Relaxed point defects in MgHg4Te5 (I-4m2)

Each is one defect in a periodic cell, named by the atoms that it adds and removes. Nearby atoms may have rearranged, and its site needn't be the most stable one. Unless it was free, the lattice is the bulk crystal's, which may come from another functional.

One Te vacancy (Hg20Mg5Te24, charge +2), relaxed in r2SCAN+rVV10:
49
Lattice="9.2234 4.6117 0 4.6117 -9.2234 0 2.3058 2.3058 -16.2004" pbc="T T T"
Mg 11.562 -2.299 -16.195
Mg 11.548 2.312 -16.198
Te 6.917 -4.614 -14.7
Te 11.542 -4.612 -14.671
Te 11.532 0.007 -14.659
Te 11.51 4.617 -14.655
Te 6.937 0 -14.648
Hg 9.208 -4.601 -13.115
Hg 4.608 -0.005 -13.079
Hg 13.865 -0.021 -13.1
Hg 9.243 -0.02 -13.031
Hg 9.208 4.603 -13.029
Te 4.518 -2.329 -11.434
Te 9.278 -2.345 -11.401
Te 13.776 -2.285 -11.402
Te 4.698 2.327 -11.436
Te 9.222 2.295 -11.395
Hg 6.881 -1.793 -10.173
Hg 2.338 1.789 -10.17
Hg 11.528 -2.299 -9.695
Hg 6.957 2.226 -9.743
Hg 11.476 2.402 -9.738
Te 11.516 -4.644 -8.16
Te 11.547 0.042 -8.163
Te 6.954 -0.022 -8.057
Te 2.275 0.031 -8.043
Hg 4.621 -0.023 -6.513
Hg 9.303 0.032 -6.469
Hg 9.142 4.55 -6.464
Hg 9.749 -4.652 -6.036
Hg 4.098 -4.602 -6.043
Te 4.638 -6.993 -4.807
Te 9.204 -2.251 -4.813
Te 4.642 -2.236 -4.77
Te 4.591 2.208 -4.776
Te 9.219 2.294 -4.807
Hg 2.291 -2.299 -3.156
Hg 11.528 -2.308 -3.175
Hg 6.923 2.284 -3.152
Hg 6.899 -6.899 -3.108
Hg 6.941 -2.337 -3.106
Te 11.533 -4.617 -1.566
Te 11.535 -0.003 -1.559
Te 6.933 -4.619 -1.509
Te 2.323 -0.007 -1.536
Te 6.94 -0.011 -1.537
Mg 4.603 -4.589 -0.007
Mg 4.633 -0.006 -0.001
Mg 9.227 4.593 -0.026

One Te vacancy (Hg20Mg5Te24, charge -2), relaxed in r2SCAN+rVV10:
49
Lattice="9.2234 4.6117 0 4.6117 -9.2234 0 2.3058 2.3058 -16.2004" pbc="T T T"
Mg 6.936 -6.863 -16.099
Mg 6.939 -2.336 -16.119
Mg 11.509 -2.261 -16.125
Mg 11.493 2.255 -16.089
Te 11.65 -4.617 -14.631
Te 6.821 0.019 -14.631
Te 11.534 4.616 -14.594
Te 6.951 -4.592 -14.455
Te 11.515 -0.019 -14.447
Hg 9.377 -4.939 -12.99
Hg 9.102 0.275 -12.965
Hg 4.53 -0.178 -12.81
Hg 9.338 4.778 -12.792
Hg 13.853 -0.016 -12.675
Te 4.596 2.162 -11.188
Te 9.263 2.434 -11.194
Te 4.915 -2.334 -11.114
Te 13.536 -2.291 -11.104
Hg 10.405 -3.229 -10.901
Hg 7.996 -1.413 -10.929
Hg 6.755 -6.786 -9.626
Hg 11.704 2.203 -9.601
Hg 6.941 2.318 -9.377
Te 6.937 -4.324 -8.283
Te 11.489 -0.27 -8.288
Te 11.516 -4.389 -8.161
Te 6.945 -0.204 -8.163
Te 2.311 0.018 -8.06
Hg 4.603 -4.628 -6.731
Hg 9.164 -4.694 -6.629
Hg 9.28 0.037 -6.591
Hg 4.681 -0.031 -6.48
Hg 9.167 4.609 -6.478
Te 4.604 -6.854 -4.853
Te 9.218 -2.327 -4.878
Te 4.569 -2.381 -4.845
Te 4.632 2.314 -4.829
Te 9.213 2.284 -4.811
Hg 6.916 -2.294 -3.281
Hg 6.908 -6.871 -3.238
Hg 2.292 -2.322 -3.166
Hg 11.496 -2.267 -3.24
Hg 6.919 2.355 -3.161
Te 6.918 -4.58 -1.51
Te 11.539 -4.551 -1.475
Te 2.278 0.035 -1.532
Te 6.926 -0.013 -1.528
Te 11.513 -0.021 -1.447
Mg 4.603 0.007 -0.006

One Te vacancy (Hg20Mg5Te24, charge -1, atomic moments summing to 0.6 μB), relaxed in r2SCAN+rVV10:
49
Lattice="9.2234 4.6117 0 4.6117 -9.2234 0 2.3058 2.3058 -16.2004" pbc="T T T"
Mg 6.91 2.314 -16.184
Mg 6.932 -6.86 -16.107
Mg 6.936 -2.352 -16.136
Mg 11.5 -2.25 -16.139
Mg 11.499 2.252 -16.098
Te 11.635 -4.592 -14.606
Te 6.821 -0.005 -14.61
Te 11.533 4.616 -14.599
Te 6.942 -4.593 -14.448
Te 11.512 -0.018 -14.442
Hg 9.372 -4.915 -12.987
Hg 9.084 0.276 -12.968
Hg 4.504 -0.129 -12.803
Hg 9.345 4.738 -12.798
Hg 13.845 -0.008 -12.664
Te 4.588 2.218 -11.169
Te 9.267 2.392 -11.173
Te 4.93 -2.298 -11.126
Te 13.527 -2.318 -11.121
Hg 10.446 -3.069 -10.816
Hg 7.968 -1.532 -10.815
Hg 6.75 -6.786 -9.591
Hg 11.7 2.202 -9.563
Hg 6.927 2.316 -9.358
Te 6.918 -4.307 -8.315
Te 11.528 -0.293 -8.319
Te 11.473 -4.39 -8.177
Te 6.999 -0.202 -8.169
Te 2.313 0.018 -8.069
Hg 4.615 -4.634 -6.718
Hg 9.106 -4.676 -6.616
Hg 9.359 0.032 -6.585
Hg 4.693 -0.04 -6.492
Hg 9.159 4.624 -6.495
Te 4.597 -6.861 -4.868
Te 4.586 -2.383 -4.87
Te 9.218 -2.321 -4.893
Te 4.637 2.308 -4.861
Te 9.215 2.294 -4.848
Hg 6.909 -6.902 -3.252
Hg 6.919 -2.292 -3.269
Hg 2.306 -2.318 -3.189
Hg 11.493 -2.286 -3.233
Hg 6.924 2.341 -3.179
Te 6.911 -4.6 -1.541
Te 11.534 -4.571 -1.489
Te 2.286 0.02 -1.536
Te 6.919 -0.009 -1.532
Te 11.511 -0.018 -1.48

One Mg vacancy (Hg20Mg4Te25, charge -2), relaxed in r2SCAN+rVV10:
49
Lattice="9.2234 4.6117 0 4.6117 -9.2234 0 2.3058 2.3058 -16.2004" pbc="T T T"
Mg 6.918 -2.358 -16.133
Mg 11.538 2.38 -16.138
Te 6.91 -4.818 -14.863
Te 11.53 4.839 -14.867
Te 11.528 -4.605 -14.653
Te 6.896 0.015 -14.658
Te 11.549 0.006 -14.66
Hg 9.074 -4.584 -13.165
Hg 9.369 4.567 -13.166
Hg 4.448 -0.032 -13.131
Hg 13.994 0.041 -13.128
Hg 9.222 -0.004 -13.044
Te 4.604 -2.3 -11.404
Te 9.23 -2.331 -11.402
Te 13.837 -2.31 -11.448
Te 4.607 2.312 -11.443
Te 9.222 2.325 -11.396
Hg 6.913 -6.911 -9.811
Hg 6.918 -2.291 -9.774
Hg 11.568 -2.305 -9.784
Hg 6.882 2.32 -9.78
Hg 11.525 2.309 -9.746
Te 6.903 -4.608 -8.111
Te 11.534 -4.605 -8.097
Te 2.297 0.022 -8.099
Te 6.925 0.011 -8.1
Te 11.523 -0.007 -8.096
Hg 4.609 -4.652 -6.425
Hg 9.21 -4.616 -6.449
Hg 4.611 -0.01 -6.44
Hg 9.22 0.021 -6.409
Hg 9.222 4.604 -6.397
Te 4.61 -6.923 -4.76
Te 4.586 -2.315 -4.803
Te 9.248 -2.314 -4.795
Te 4.61 2.304 -4.796
Te 9.228 2.306 -4.758
Hg 6.912 -2.31 -3.164
Hg 6.95 -7.086 -3.075
Hg 6.875 2.48 -3.077
Hg 11.506 -2.454 -3.035
Hg 2.331 -2.162 -3.037
Te 6.925 0.025 -1.552
Te 6.923 -4.634 -1.543
Te 11.534 -0.001 -1.542
Te 11.758 -4.619 -1.33
Te 2.094 0.006 -1.335
Mg 9.295 -4.614 -0.068
Mg 4.557 0.021 -0.075

One interstitial Te atom (Hg20Mg5Te26, charge -2), loosely relaxed in r2SCAN+rVV10:
51
Lattice="9.2234 4.6117 0 4.6117 -9.2234 0 2.3058 2.3058 -16.2004" pbc="T T T"
Mg 11.662 -2.59 -16.144
Mg 2.428 2.277 -16.066
Mg 11.196 2.519 -16.122
Te 10.03 -4.641 -15.287
Te 8.786 4.104 -15.336
Te 11.46 -0.04 -14.855
Te 7.218 -0.077 -14.827
Te 6.774 -4.653 -14.455
Te 11.964 4.654 -14.408
Hg 13.633 0.184 -13.109
Hg 5.105 0.261 -13.071
Hg 9.378 0.077 -13.012
Hg 9.323 4.834 -12.78
Hg 9.348 -4.498 -12.668
Te 4.624 -2.16 -11.418
Te 13.805 -2.119 -11.27
Te 9.322 2.339 -11.332
Te 9.224 -2.151 -11.233
Te 4.749 2.356 -11.199
Hg 6.941 -6.992 -9.748
Hg 6.805 -2.413 -9.737
Hg 11.638 2.314 -9.718
Hg 11.541 -2.406 -9.625
Hg 7.093 2.252 -9.641
Te 7 -4.673 -8.09
Te 6.918 -0.08 -8.086
Te 2.307 -0.002 -8.051
Te 11.54 -0.01 -8.129
Te 11.624 -4.674 -8.013
Hg 4.648 -4.728 -6.561
Hg 9.237 -0.026 -6.496
Hg 9.293 -4.69 -6.433
Hg 4.636 0.058 -6.44
Hg 9.293 4.667 -6.324
Te 4.486 -2.376 -5.012
Te 9.334 -2.34 -4.913
Te 9.206 2.258 -4.872
Te 4.577 -6.868 -4.752
Te 4.611 2.292 -4.769
Hg 6.864 -2.543 -3.585
Hg 2.284 -2.526 -3.228
Hg 6.897 -6.954 -3.114
Hg 11.483 -2.277 -3.051
Hg 6.966 2.24 -3.126
Te 6.894 -0.277 -1.911
Te 6.975 -4.549 -1.671
Te 2.272 -0.183 -1.705
Te 11.643 -4.612 -1.558
Te 11.431 -0.019 -1.387
Mg 4.616 -0.021 -0.112
Mg 4.694 -4.81 -0.011

One interstitial Mg atom (Hg20Mg6Te25, charge +2), relaxed in r2SCAN+rVV10:
51
Lattice="9.2234 4.6117 0 4.6117 -9.2234 0 2.3058 2.3058 -16.2004" pbc="T T T"
Mg 11.57 2.246 -16.192
Te 6.913 -4.594 -14.669
Te 6.922 -0.005 -14.672
Te 11.492 -4.598 -14.643
Te 11.53 0.005 -14.608
Te 11.565 4.611 -14.636
Hg 9.207 0.001 -13.013
Hg 13.85 -0.009 -13.01
Hg 9.216 4.609 -12.873
Hg 8.967 -4.562 -12.793
Hg 4.87 -0.055 -12.794
Te 13.846 -2.282 -11.358
Te 9.217 2.278 -11.36
Te 4.585 -2.37 -11.321
Te 9.246 -2.245 -11.322
Te 4.608 2.305 -11.342
Hg 6.904 -6.924 -9.704
Hg 6.916 -2.311 -9.723
Hg 11.569 -2.289 -9.701
Hg 6.929 2.329 -9.719
Hg 11.488 2.326 -9.692
Te 6.914 -4.608 -8.102
Te 11.528 -4.6 -8.107
Te 2.304 0.009 -8.088
Te 6.907 0.008 -8.123
Te 11.526 0.011 -8.092
Hg 9.225 -4.652 -6.506
Hg 4.611 -4.616 -6.479
Hg 4.627 0.018 -6.496
Hg 9.197 0.015 -6.512
Hg 9.209 4.575 -6.497
Te 4.657 -6.942 -4.872
Te 4.553 -2.289 -4.867
Te 9.214 -2.311 -4.89
Te 4.584 2.305 -4.842
Te 9.245 2.292 -4.848
Hg 6.882 -2.558 -3.407
Hg 11.546 -2.05 -3.414
Hg 6.917 2.309 -3.331
Hg 6.913 -6.905 -3.202
Hg 2.289 -2.317 -3.195
Te 11.552 -4.57 -1.568
Te 2.312 0.002 -1.596
Te 6.916 -0.036 -1.565
Te 6.917 -4.618 -1.539
Te 11.539 0.005 -1.539
Mg 4.69 -9.182 -0.006
Mg 4.618 -4.606 -0.009
Mg 9.198 -4.533 -0.001
Mg 4.551 -0.029 -0.013
Mg 6.919 2.311 -0.003

One interstitial Hg atom (Hg21Mg5Te25, charge +2), loosely relaxed in r2SCAN+rVV10:
51
Lattice="9.2234 4.6117 0 4.6117 -9.2234 0 2.3058 2.3058 -16.2004" pbc="T T T"
Mg 2.345 2.301 -16.198
Mg 11.517 2.285 -16.197
Te 6.898 -4.61 -14.686
Te 6.938 0.008 -14.695
Te 11.443 -4.602 -14.559
Te 11.529 0.006 -14.646
Te 11.613 4.604 -14.551
Hg 9.225 -0.018 -13.043
Hg 13.829 0.018 -13.04
Hg 8.919 -4.562 -12.782
Hg 4.926 -0.05 -12.783
Hg 9.211 4.611 -12.795
Te 13.844 -2.242 -11.359
Te 9.222 2.244 -11.357
Te 4.593 -2.365 -11.323
Te 9.237 -2.241 -11.322
Te 4.611 2.305 -11.333
Hg 6.902 -6.924 -9.706
Hg 6.916 -2.307 -9.712
Hg 11.566 -2.286 -9.708
Hg 6.935 2.335 -9.714
Hg 11.496 2.324 -9.696
Te 6.909 -4.607 -8.101
Te 11.531 -4.595 -8.106
Te 2.303 0.007 -8.093
Te 6.902 0.012 -8.116
Te 11.528 0.01 -8.093
Hg 9.225 -4.664 -6.512
Hg 4.608 -4.617 -6.478
Hg 4.622 0.014 -6.491
Hg 9.197 0.027 -6.516
Hg 9.211 4.575 -6.498
Te 4.651 -6.941 -4.872
Te 4.554 -2.294 -4.864
Te 9.212 -2.312 -4.91
Te 4.547 2.302 -4.84
Te 9.284 2.297 -4.844
Hg 6.891 -2.618 -3.422
Hg 11.531 -1.997 -3.426
Hg 6.918 2.315 -3.407
Hg 6.882 -6.922 -3.175
Hg 2.318 -2.298 -3.158
Te 6.905 -0.1 -1.654
Te 11.563 -4.51 -1.648
Te 2.31 0.005 -1.551
Te 6.94 -4.635 -1.517
Te 11.52 0.018 -1.517
Mg 4.619 -4.61 -0.012
Mg 9.252 -4.576 0.001
Mg 4.591 0.012 -0.01
Hg 6.924 2.301 -0.017

One interstitial Hg atom (Hg21Mg5Te25, charge +1, atomic moments summing to 0.6 μB), relaxed in r2SCAN+rVV10:
51
Lattice="9.2234 4.6117 0 4.6117 -9.2234 0 2.3058 2.3058 -16.2004" pbc="T T T"
Mg 11.533 6.887 -16.193
Te 6.88 -4.619 -14.683
Te 6.95 0.016 -14.685
Te 11.531 0.006 -14.684
Te 11.383 -4.594 -14.513
Te 11.678 4.605 -14.503
Hg 9.242 -0.031 -13.053
Hg 13.815 0.028 -13.041
Hg 9.215 4.606 -12.858
Hg 8.991 -4.565 -12.84
Hg 4.85 -0.036 -12.828
Te 13.839 -2.255 -11.371
Te 9.229 2.248 -11.372
Te 4.618 -2.362 -11.315
Te 9.219 -2.245 -11.318
Te 4.603 2.313 -11.323
Hg 6.897 -6.935 -9.709
Hg 6.921 -2.301 -9.69
Hg 11.556 -2.292 -9.727
Hg 6.933 2.338 -9.737
Hg 11.505 2.322 -9.714
Te 6.924 -4.617 -8.103
Te 11.545 -4.599 -8.108
Te 2.298 -0.002 -8.087
Te 6.891 0.029 -8.109
Te 11.513 0.007 -8.106
Hg 9.239 -4.666 -6.507
Hg 4.604 -4.608 -6.509
Hg 4.613 0.004 -6.468
Hg 9.19 0.025 -6.507
Hg 9.214 4.592 -6.466
Te 4.638 -6.907 -4.874
Te 4.575 -2.317 -4.864
Te 9.217 -2.317 -4.927
Te 4.55 2.3 -4.831
Te 9.272 2.298 -4.835
Hg 6.914 -2.548 -3.363
Hg 11.516 -2.068 -3.369
Hg 6.913 2.312 -3.35
Hg 6.868 -6.938 -3.17
Hg 2.33 -2.283 -3.165
Te 11.561 -4.464 -1.695
Te 6.904 -0.15 -1.7
Te 6.945 -4.652 -1.516
Te 2.312 0.002 -1.523
Te 11.513 0.035 -1.521
Mg 4.617 -4.608 -0.008
Mg 9.274 -4.614 -0.009
Mg 4.628 0.038 0
Mg 9.188 0.019 -0.006
Hg 6.924 2.299 -0.004

Te in place of one Mg atom (Hg20Mg4Te26, charge +2), loosely relaxed in r2SCAN+rVV10:
50
Lattice="9.2234 4.6117 0 4.6117 -9.2234 0 2.3058 2.3058 -16.2004" pbc="T T T"
Mg 11.54 -2.26 -16.16
Mg 6.924 2.292 -16.148
Te 11.536 -4.595 -14.676
Te 6.934 -0.034 -14.667
Te 11.524 0.062 -14.669
Te 11.503 4.533 -14.46
Te 6.932 -4.491 -14.447
Hg 9.23 -0.012 -13.009
Hg 9.382 -4.618 -12.874
Hg 4.754 0.008 -12.914
Hg 13.683 0.001 -12.893
Hg 9.063 4.617 -12.857
Te 9.21 -2.277 -11.36
Te 9.237 2.268 -11.363
Te 4.606 -2.298 -11.333
Te 13.828 -2.294 -11.317
Te 4.615 2.299 -11.324
Hg 6.918 -6.907 -9.691
Hg 6.918 -2.294 -9.71
Hg 11.502 -2.293 -9.716
Hg 6.945 2.321 -9.721
Hg 11.516 2.311 -9.704
Te 6.906 -4.595 -8.099
Te 11.518 -4.602 -8.108
Te 2.313 0.005 -8.101
Te 6.918 0.011 -8.108
Te 11.524 0.006 -8.101
Hg 4.599 -4.603 -6.485
Hg 9.214 -4.635 -6.497
Hg 4.622 -0.004 -6.496
Hg 9.216 -0.031 -6.495
Hg 9.215 4.615 -6.523
Te 4.608 -6.922 -4.874
Te 4.63 -2.298 -4.856
Te 9.197 -2.325 -4.863
Te 4.614 2.299 -4.855
Te 9.233 2.302 -4.892
Hg 6.899 -6.772 -3.304
Hg 2.305 -2.452 -3.318
Hg 11.512 -2.169 -3.323
Hg 6.949 2.127 -3.323
Hg 6.913 -2.317 -3.231
Te 11.43 -4.637 -1.751
Te 2.43 -0.001 -1.742
Te 6.963 -4.598 -1.545
Te 6.878 -0.028 -1.549
Te 11.529 -0.004 -1.531
Mg 4.642 -4.612 -0.053
Mg 9.196 0.034 -0.052
Te 4.612 -9.196 -0.012

Te in place of one Mg atom (Hg20Mg4Te26, charge +1, atomic moments summing to 0.6 μB), loosely relaxed in r2SCAN+rVV10:
50
Lattice="9.2234 4.6117 0 4.6117 -9.2234 0 2.3058 2.3058 -16.2004" pbc="T T T"
Mg 6.931 -2.271 -16.181
Mg 11.535 2.367 -16.178
Mg 11.47 -2.268 -16.135
Mg 6.953 2.328 -16.133
Te 11.539 4.714 -14.689
Te 11.554 -4.585 -14.628
Te 6.921 0.019 -14.628
Te 11.525 0.051 -14.633
Te 6.919 -4.389 -14.336
Hg 4.586 -0.04 -13.039
Hg 9.22 -0.017 -12.988
Hg 9.291 4.555 -13.019
Hg 9.404 -4.674 -12.837
Hg 13.664 -0.032 -12.812
Te 9.232 2.287 -11.362
Te 13.826 -2.38 -11.338
Te 4.593 -2.278 -11.325
Te 9.221 -2.298 -11.344
Te 4.619 2.228 -11.329
Hg 6.909 -6.909 -9.727
Hg 6.917 -2.304 -9.719
Hg 11.519 -2.3 -9.717
Hg 6.935 2.32 -9.729
Hg 11.504 2.312 -9.695
Te 6.908 -4.614 -8.106
Te 11.53 -4.608 -8.099
Te 2.294 0.011 -8.088
Te 6.908 0.006 -8.11
Te 11.539 -0.004 -8.092
Hg 4.618 -4.639 -6.462
Hg 9.219 -4.603 -6.5
Hg 4.604 -0.011 -6.488
Hg 9.211 0.005 -6.511
Hg 9.213 4.654 -6.477
Te 4.633 -2.314 -4.853
Te 9.158 -2.294 -4.878
Te 4.645 2.311 -4.883
Te 9.248 2.308 -4.873
Te 4.604 -6.921 -4.8
Hg 6.969 -6.887 -3.275
Hg 2.321 -2.534 -3.287
Hg 11.449 -2.287 -3.286
Hg 6.96 2.07 -3.303
Hg 6.902 -2.359 -3.188
Te 2.532 -0.074 -1.751
Te 11.288 -4.706 -1.749
Te 6.908 -4.656 -1.539
Te 6.925 -0.063 -1.513
Te 11.536 -0.078 -1.51
Te 4.594 -8.6 -0.356

Mg in place of one Te atom (Hg20Mg6Te24, charge +2), relaxed in r2SCAN+rVV10:
50
Lattice="9.2234 4.6117 0 4.6117 -9.2234 0 2.3058 2.3058 -16.2004" pbc="T T T"
Mg 11.62 -2.227 -16.191
Mg 6.931 2.33 -16.186
Te 6.955 -4.593 -14.673
Te 11.49 -4.547 -14.639
Te 7.059 0.009 -14.622
Te 11.434 0.033 -14.552
Te 11.599 4.603 -14.641
Hg 13.825 0.541 -13.237
Hg 9.234 4.256 -13.22
Hg 4.74 0.295 -13.124
Hg 9.213 -4.238 -12.988
Hg 9.236 -0.124 -12.705
Te 13.886 -2.148 -11.503
Te 4.62 2.471 -11.386
Te 4.936 -2.15 -11.218
Te 9.185 2.323 -11.248
Te 8.913 -2.332 -11.036
Hg 11.488 -2.453 -10.076
Hg 2.316 1.739 -10.037
Hg 11.638 2.477 -9.929
Mg 4.677 -4.531 -9.806
Hg 6.788 2.083 -9.613
Te 7.005 -0.415 -8.394
Te 11.479 -4.664 -8.221
Te 11.593 -0.011 -8.238
Hg 7.029 -4.093 -8.042
Te 2.358 -0.043 -7.984
Hg 4.922 0.232 -6.707
Hg 9.103 4.612 -6.571
Hg 8.737 0.428 -6.478
Hg 9.614 -4.532 -6.145
Hg 4.167 -4.445 -6.118
Te 4.716 -6.893 -4.931
Te 4.719 -2.088 -4.857
Te 9.263 -2.084 -4.95
Te 4.609 2.296 -4.844
Te 9.307 2.44 -4.757
Hg 11.609 -2.262 -3.34
Hg 7.047 -2.342 -3.227
Hg 6.929 2.327 -3.17
Hg 6.892 -6.906 -3.109
Hg 2.511 -2.35 -3.133
Te 11.55 -4.533 -1.623
Te 6.915 0.01 -1.577
Te 11.539 -0.039 -1.563
Te 6.985 -4.58 -1.547
Te 2.313 -0.013 -1.539
Mg 4.639 -4.589 -0.026
Mg 13.812 -4.615 -0.02
Mg 9.205 -0.017 -0.016

Mg in place of one Te atom (Hg20Mg6Te24, charge +4), relaxed in r2SCAN+rVV10:
50
Lattice="9.2234 4.6117 0 4.6117 -9.2234 0 2.3058 2.3058 -16.2004" pbc="T T T"
Te 7.012 -4.61 -14.697
Te 11.534 -4.594 -14.666
Te 11.527 0.027 -14.66
Te 11.538 4.623 -14.666
Te 7.043 0.002 -14.642
Hg 13.907 -0.092 -13.274
Hg 4.678 0.348 -13.305
Hg 9.215 4.256 -13.202
Hg 9.249 -4.618 -13.059
Hg 9.301 -0.002 -12.971
Te 4.55 -2.265 -11.483
Te 13.735 -2.357 -11.404
Te 9.311 -2.342 -11.391
Te 4.702 2.35 -11.364
Te 9.254 2.264 -11.291
Hg 6.933 -1.781 -10.174
Hg 2.328 1.765 -10.158
Mg 13.39 0.024 -10.084
Hg 6.957 2.241 -9.688
Hg 11.49 2.533 -9.646
Hg 11.381 -2.339 -9.526
Te 11.499 -4.68 -8.087
Te 6.982 -0.028 -8.06
Te 2.319 0.109 -7.968
Te 11.583 0.081 -8.01
Hg 4.692 0.028 -6.473
Hg 9.15 4.527 -6.471
Hg 9.059 0.048 -6.198
Hg 9.72 -4.709 -5.966
Hg 4.24 -4.603 -5.856
Te 4.686 -7.052 -4.783
Te 9.276 -2.295 -4.759
Te 4.7 -2.178 -4.742
Te 4.624 2.178 -4.693
Te 9.295 2.352 -4.741
Hg 6.906 -6.909 -3.054
Hg 2.388 -2.271 -3.1
Hg 6.994 -2.336 -3.083
Hg 11.608 -2.308 -3.133
Hg 6.976 2.274 -3.116
Te 11.553 -4.618 -1.556
Te 11.593 0.006 -1.56
Te 6.963 -4.617 -1.499
Te 2.355 -0.005 -1.485
Te 6.996 -0.011 -1.518
Mg 4.639 -4.587 -0.012
Mg 9.285 -4.584 -0.003
Mg 0.009 -0.001 -0.04
Mg 4.688 0.005 -0.008
Mg 9.312 0.01 -0.026

Mg in place of one Te atom (Hg20Mg6Te24, charge -2), loosely relaxed in r2SCAN+rVV10:
50
Lattice="9.2234 4.6117 0 4.6117 -9.2234 0 2.3058 2.3058 -16.2004" pbc="T T T"
Mg 16.053 -2.209 -16.197
Mg 11.511 2.268 -16.191
Te 6.929 0.015 -14.736
Te 11.43 4.649 -14.735
Te 6.871 -4.579 -14.577
Te 11.518 -4.55 -14.634
Te 11.482 -0.035 -14.623
Hg 4.579 0.002 -13.147
Hg 9.213 4.484 -12.973
Hg 9.241 -4.66 -12.89
Hg 9.159 -0.052 -12.941
Hg 13.745 -0.048 -12.863
Te 4.553 -2.233 -11.433
Te 4.487 2.207 -11.405
Te 8.989 -2.336 -11.279
Te 9.22 2.261 -11.296
Te 13.929 -2.329 -11.183
Hg 11.38 -2.231 -9.85
Hg 6.801 2.249 -9.783
Hg 11.57 2.301 -9.597
Hg 6.731 -2.953 -9.372
Mg 5.014 -5.017 -9.091
Hg 7.798 -5.954 -8.872
Te 2.304 0.189 -8.272
Te 6.865 -0.154 -8.219
Te 11.482 -4.612 -8.146
Te 11.689 -0.049 -8.004
Hg 9.295 4.698 -6.557
Hg 9.204 -4.899 -6.487
Hg 6.401 -4.251 -6.484
Hg 4.504 -0.138 -6.535
Hg 8.932 0.019 -6.366
Te 4.603 -6.684 -5.119
Te 4.48 -2.45 -4.919
Te 9.226 -2.381 -4.91
Te 9.248 2.373 -4.873
Te 4.614 2.113 -4.736
Hg 6.798 -2.278 -3.355
Hg 11.625 -2.223 -3.388
Hg 6.727 -6.933 -3.346
Hg 2.339 -2.221 -3.151
Hg 6.972 2.316 -3.189
Te 6.891 -4.613 -1.631
Te 11.506 -4.526 -1.634
Te 6.914 -0.035 -1.569
Te 11.501 -0.002 -1.558
Te 2.239 0.086 -1.512
Mg 9.194 -4.583 -0.07
Mg 4.607 -4.646 -0.031
Mg 4.599 0.062 -0.021

Mg in place of one Te atom (Hg20Mg6Te24, charge -4), relaxed in r2SCAN+rVV10:
50
Lattice="9.2234 4.6117 0 4.6117 -9.2234 0 2.3058 2.3058 -16.2004" pbc="T T T"
Te 11.409 -4.679 -14.732
Te 6.931 -0.059 -14.651
Te 11.546 0.015 -14.708
Te 11.516 4.608 -14.677
Te 6.909 -4.634 -14.611
Hg 9.101 4.608 -13.105
Hg 9.26 -0.027 -12.984
Hg 9.217 -4.729 -12.852
Hg 13.764 -0.057 -12.902
Hg 4.605 0.036 -12.937
Te 13.895 -2.433 -11.414
Te 9.251 -2.308 -11.378
Te 9.211 2.322 -11.41
Te 4.705 -2.339 -11.333
Te 4.533 2.245 -11.219
Hg 11.6 -2.362 -9.745
Hg 11.521 2.285 -9.732
Hg 6.947 2.527 -9.678
Hg 6.815 -6.351 -9.239
Hg 7.235 -2.553 -9.236
Mg 5.184 -4.227 -8.782
Te 2.443 0.04 -8.185
Te 11.657 -0.028 -8.073
Te 6.993 0.166 -8.101
Te 11.335 -4.52 -7.931
Hg 8.203 -4.489 -7.331
Hg 9.26 4.575 -6.748
Hg 4.681 0.118 -6.363
Hg 9.171 -0.091 -6.295
Hg 5.554 -5.125 -6.234
Te 9.281 -2.567 -4.975
Te 4.604 -2.355 -4.98
Te 4.637 2.588 -4.998
Te 9.28 2.323 -4.851
Te 13.809 -2.682 -4.576
Hg 6.947 -2.26 -3.438
Hg 7.083 -6.952 -3.278
Hg 2.414 -2.163 -3.28
Hg 6.853 2.29 -3.336
Hg 11.373 -2.225 -3.173
Te 6.919 -4.569 -1.613
Te 6.948 -0.036 -1.609
Te 11.497 -4.648 -1.525
Te 2.332 0.027 -1.474
Te 11.575 0.092 -1.543
Mg 9.249 0.026 -0.054
Mg 4.661 -4.674 -0.01
Mg 9.186 -4.631 -0.022
Mg 13.803 -4.599 -0.001
Mg 4.672 -0.092 -0.029

Mg in place of one Te atom (Hg20Mg6Te24, charge -1, atomic moments summing to 0.6 μB), relaxed in r2SCAN+rVV10:
50
Lattice="9.2234 4.6117 0 4.6117 -9.2234 0 2.3058 2.3058 -16.2004" pbc="T T T"
Mg 11.53 2.246 -16.189
Te 6.922 -0.012 -14.684
Te 11.49 4.623 -14.7
Te 6.902 -4.624 -14.608
Te 11.483 -4.57 -14.607
Te 11.466 -0.059 -14.612
Hg 4.613 0.171 -13.08
Hg 13.774 -0.158 -12.967
Hg 9.214 4.473 -13.036
Hg 9.2 -4.659 -12.862
Hg 9.16 -0.098 -12.904
Te 4.508 -2.305 -11.453
Te 4.425 2.275 -11.256
Te 9.205 2.267 -11.321
Te 9.049 -2.354 -11.213
Te 14.006 -2.345 -11.158
Hg 11.474 -2.264 -9.792
Hg 6.832 2.372 -9.786
Mg 4.841 -4.615 -9.577
Hg 11.485 2.254 -9.591
Hg 6.738 -2.588 -9.387
Hg 7.716 -6.214 -8.603
Te 2.308 0.091 -8.189
Te 11.488 -4.586 -8.082
Te 6.854 0.013 -8.137
Te 11.736 -0.057 -7.966
Hg 6.165 -4.119 -6.955
Hg 9.106 -4.832 -6.506
Hg 9.28 4.719 -6.475
Hg 4.504 -0.146 -6.41
Hg 9.037 0.004 -6.392
Te 4.654 -6.635 -5.132
Te 4.583 -2.534 -4.931
Te 9.186 -2.412 -4.933
Te 9.275 2.348 -4.86
Te 4.6 2.171 -4.736
Hg 11.656 -2.316 -3.45
Hg 6.726 -6.944 -3.307
Hg 6.827 -2.306 -3.28
Hg 2.364 -2.324 -3.174
Hg 6.977 2.278 -3.208
Te 6.89 -4.634 -1.581
Te 11.522 -4.56 -1.64
Te 11.498 -0.087 -1.591
Te 2.286 0.018 -1.56
Te 6.919 -0.044 -1.548
Mg 9.211 -4.61 -0.061
Mg 4.579 -4.66 -0.027
Mg 13.791 -4.573 -0.036
Mg 4.601 0.036 0
